Relaxed structures: Pm-3m VTc(100) on I4/mmm SnF4(001)

2 cells of VTc(100) on 1 of SnF4(001), with [01-1] along [100]; the film is strained by −4.3% and −4.3% in the plane and +2.1% along its normal. The learned potential PET-MAD placed the film on the substrate, for up to three pairs of terminations. DFT then relaxed up to 6 Å on each side of the interface, with the rest of the substrate held and the rest of the film rigid, and the same atoms of each slab alone.

The interface (20 F, 5 Sn, 8 Tc and 8 V atoms), relaxed in r2SCAN+rVV10:
41
Lattice="4.0647 0 0 0 4.0647 0 0 0 44.8" pbc="T T F"
F 4.053 0 6.801
F 4.063 2.03 8.663
F 2.028 4.061 8.664
Sn 4.061 4.061 8.678
F 4.061 0.003 10.569
F 2.03 2.034 10.701
F 2.032 0 12.593
F 0 2.032 12.593
Sn 2.032 2.032 12.593
F 0 0 14.496
F 2.032 2.032 14.493
Sn 0 0 16.396
F 2.032 0 16.396
F 0 2.032 16.396
F 0 0 18.296
F 2.032 2.032 18.299
F 2.032 0 20.199
F 0 2.032 20.199
Sn 2.032 2.032 20.199
F 2.043 2.033 22.186
F 4.003 0.004 22.538
Sn 2.294 0.005 23.7
F 3.988 0.016 25.368
F 2.195 2.03 25.369
F 1.904 4.055 26.773
V 3.951 0.027 27.247
V 2.185 2.02 27.274
Tc 0.027 2.043 28.788
Tc 2.032 0.007 28.994
V 0.013 0.009 30.488
V 2.045 2.04 30.482
Tc 2.057 0.01 31.974
Tc 0.02 2.042 31.96
V 0.02 0.009 33.551
V 2.053 2.042 33.551
Tc 2.052 0.01 35.042
Tc 0.02 2.042 35.042
V 0.02 0.01 36.636
V 2.052 2.043 36.636
Tc 2.052 0.011 38.021
Tc 0.019 2.044 38.021

The strained slab of Pm-3m VTc(100) alone (8 Tc and 8 V atoms), relaxed in r2SCAN+rVV10:
16
Lattice="4.0647 0 0 0 4.0647 0 0 0 24" pbc="T T F"
V 0.018 0.123 6.718
V 2.081 1.928 6.718
Tc 2.065 0.008 8.12
Tc 0.033 2.044 8.117
V 0.031 0.013 9.733
V 2.066 2.04 9.733
Tc 2.065 0.01 11.216
Tc 0.032 2.043 11.215
V 0.032 0.011 12.796
V 2.064 2.043 12.796
Tc 2.064 0.011 14.287
Tc 0.031 2.044 14.287
V 0.032 0.012 15.881
V 2.064 2.044 15.881
Tc 2.063 0.013 17.265
Tc 0.031 2.045 17.265
